Relaxed structures: F-43m ZnS(110) on F-43m ZnTe(110)

4 cells of ZnS(110) on 3 of ZnTe(110), with [1-10] along [1-1-2]; the film is strained by −1.9% and −1.9% in the plane and +1.6% along its normal. The learned potential PET-MAD placed the film on the substrate, for up to three pairs of terminations. DFT then relaxed up to 6 Å on each side of the interface, with the rest of the substrate held and the rest of the film rigid, and the same atoms of each slab alone.

The strained slab of F-43m ZnS(110) alone (40 S and 40 Zn atoms), relaxed in r2SCAN+rVV10:
80
Lattice="4.303 6.0853 0 -8.606 6.0853 0 0 0 30.72" pbc="T T F"
S 0.087 2.619 6.538
S -4.215 5.661 6.539
S 2.24 5.66 6.543
S -2.066 8.704 6.538
Zn -0.11 0.476 7.126
Zn -4.414 3.519 7.124
Zn 2.041 3.519 7.124
Zn -2.262 6.562 7.123
Zn -0.864 3.288 8.527
Zn -5.168 6.33 8.528
Zn 1.287 6.33 8.527
Zn -3.016 9.373 8.526
S -3.051 2.552 8.647
S -7.356 5.595 8.649
S -0.901 5.594 8.648
S -5.203 8.637 8.647
S 0.155 2.566 10.521
S -4.149 5.607 10.521
S 2.305 5.606 10.521
S -1.997 8.65 10.521
Zn -4.115 3.301 10.57
Zn -8.418 6.345 10.571
Zn -1.963 6.344 10.57
Zn -6.265 9.387 10.57
S -3.055 2.55 12.47
Zn -0.876 3.292 12.471
S -7.358 5.593 12.47
S -0.904 5.593 12.47
Zn -5.179 6.334 12.471
Zn 1.275 6.334 12.471
S -5.207 8.636 12.47
Zn -3.027 9.377 12.471
S 0.172 2.55 14.398
Zn -4.103 3.292 14.399
S -4.131 5.593 14.398
S 2.324 5.593 14.398
Zn -8.406 6.334 14.399
Zn -1.952 6.334 14.399
S -1.98 8.636 14.398
Zn -6.255 9.377 14.399
S -3.055 2.55 16.327
Zn -0.876 3.292 16.328
S -7.358 5.593 16.327
S -0.904 5.593 16.327
Zn -5.179 6.334 16.328
Zn 1.275 6.334 16.328
S -5.207 8.636 16.327
Zn -3.027 9.377 16.328
S 0.172 2.55 18.255
Zn -4.103 3.292 18.256
S -4.131 5.593 18.255
S 2.324 5.593 18.255
Zn -8.406 6.334 18.256
Zn -1.952 6.334 18.256
S -1.98 8.636 18.255
Zn -6.255 9.377 18.256
S -3.071 2.564 20.205
Zn -0.885 3.301 20.152
S -7.374 5.607 20.205
S -0.919 5.607 20.205
Zn -5.188 6.344 20.152
Zn 1.266 6.344 20.152
S -5.222 8.65 20.205
Zn -3.037 9.387 20.152
S 0.176 2.552 22.077
S -4.127 5.594 22.077
S 2.328 5.594 22.077
S -1.975 8.637 22.077
Zn -4.091 3.288 22.197
Zn -8.394 6.331 22.197
Zn -1.94 6.331 22.197
Zn -6.243 9.373 22.197
Zn -1.188 3.512 23.599
Zn -5.491 6.555 23.599
Zn 0.964 6.555 23.599
Zn -3.339 9.598 23.599
S -3.143 2.613 24.182
S -7.445 5.656 24.182
S -0.991 5.656 24.182
S -5.294 8.698 24.182
